Relaxed point defects in Te3Ca4As2Zn2 (P-3m1)

Each is one defect in a periodic cell, named by the atoms that it adds and removes. Nearby atoms may have rearranged, and its site needn't be the most stable one. Unless it was free, the lattice is the bulk crystal's, which may come from another functional.

One Te vacancy (As14Ca28Te20Zn14, net moment 0.2 μB), relaxed in r2SCAN+rVV10:
76
Lattice="-8.6149 -7.4607 0 10.7686 -3.7303 0 -19.3835 -3.7303 18.1312" pbc="T T T"
Te -8.61 -7.46 0.019
Te -4.31 -7.457 0.019
Te 0.024 -7.469 0.028
Te 4.305 -7.465 0.019
Te -2.173 -3.747 0.028
Te 2.149 -3.705 0.028
Te 6.461 -3.73 0.009
Ca -6.459 -8.65 1.927
Ca -2.14 -8.703 1.896
Ca 2.199 -8.733 1.927
Ca -4.356 -4.999 1.927
Ca 0 -4.974 1.901
Ca 4.3 -4.963 1.896
Ca -2.16 -1.256 1.896
Te 0.028 -9.956 3.786
Te -4.315 -9.919 3.786
Te -2.182 -6.211 3.786
Te 2.162 -6.245 3.786
Te -4.329 -2.507 3.786
Te 0.02 -2.465 3.786
Ca -6.455 -11.201 5.69
Ca -12.922 -7.461 5.684
Ca -0.012 -7.461 5.69
Ca -8.565 -7.435 5.667
Ca -4.355 -7.43 5.667
Ca -6.464 -3.787 5.667
Ca -2.148 -3.72 5.69
As -15.072 -8.718 7.411
As -10.758 -8.694 7.411
As -6.459 -8.703 7.417
As -2.168 -8.7 7.411
As -8.615 -4.977 7.417
As -4.31 -4.973 7.417
As 0 -4.974 7.424
Zn -4.305 -9.952 8.145
Zn -12.92 -9.943 8.145
Zn -8.616 -9.939 8.147
Zn -10.774 -6.218 8.145
Zn -2.16 -6.223 8.147
Zn -8.607 -2.49 8.147
Zn -6.461 -6.217 8.154
Zn -8.615 -12.434 9.978
Zn -15.075 -8.707 9.972
Zn -10.766 -8.702 9.972
Zn -6.459 -8.704 9.986
Zn -12.925 -4.973 9.972
Zn -8.616 -4.976 9.986
Zn -4.308 -4.972 9.986
As -17.229 -9.95 10.702
As -12.92 -9.947 10.7
As -8.613 -9.946 10.702
As -15.077 -6.22 10.7
As -10.771 -6.215 10.7
As -6.461 -6.217 10.705
As -2.156 -6.216 10.702
Ca -15.074 -11.19 12.455
Ca -10.767 -11.189 12.453
Ca -17.229 -7.463 12.453
Ca -12.922 -7.461 12.452
Ca -8.617 -7.459 12.455
Ca -4.308 -7.463 12.455
Ca -10.771 -3.73 12.453
Te -17.23 -12.429 14.359
Te -12.918 -12.437 14.359
Te -19.383 -8.704 14.36
Te -15.075 -8.705 14.36
Te -10.769 -8.703 14.36
Te -17.235 -4.977 14.359
Te -12.923 -4.974 14.36
Ca -15.076 -13.678 16.238
Ca -12.92 -9.952 16.246
Ca -15.08 -6.217 16.246
Ca -10.766 -6.214 16.246
Ca -21.528 -9.953 16.253
Ca -17.23 -9.937 16.253
Ca -19.393 -6.222 16.253
